Relaxed crystal structures

HgGa4Sb4Te (R3m), relaxed in HSE06:
{"group": "R3m", "cell": {"a": 4.383, "c": 54.273}, "sites": [["Hg", "3a", 0, 0, 0], ["Ga", "3a", 0, 0, 0.1962], ["Ga", "3a", 0, 0, 0.3994], ["Ga", "3a", 0, 0, 0.5944], ["Ga", "3a", 0, 0, 0.7978], ["Sb", "3a", 0, 0, 0.0503], ["Sb", "3a", 0, 0, 0.2453], ["Sb", "3a", 0, 0, 0.4485], ["Sb", "3a", 0, 0, 0.8469], ["Te", "3a", 0, 0, 0.6429]]}

GaAlSb2 (P-4m2), relaxed in HSE06:
{"group": "P-4m2", "cell": {"a": 4.352, "c": 6.152}, "sites": [["Ga", "1a", 0, 0, 0], ["Al", "1c", 0.5, 0.5, 0.5], ["Sb", "2g", 0, 0.5, 0.2494]]}

Ga5As3Te3 (Cm), relaxed in HSE06:
{"group": "Cm", "cell": {"a": 7.093, "b": 12.324, "c": 7.066, "beta": 109.03}, "sites": [["Ga", "4b", 0, 0.3485, 0], ["Ga", "2a", 0.5096, 0, 0.533], ["Ga", "4b", 0.4815, 0.3245, 0.4939], ["As", "4b", 0.1123, 0.3377, 0.3742], ["As", "2a", 0.6597, 0, 0.8956], ["Te", "2a", 0.1125, 0, 0.354], ["Te", "4b", 0.6025, 0.3426, 0.8873]]}
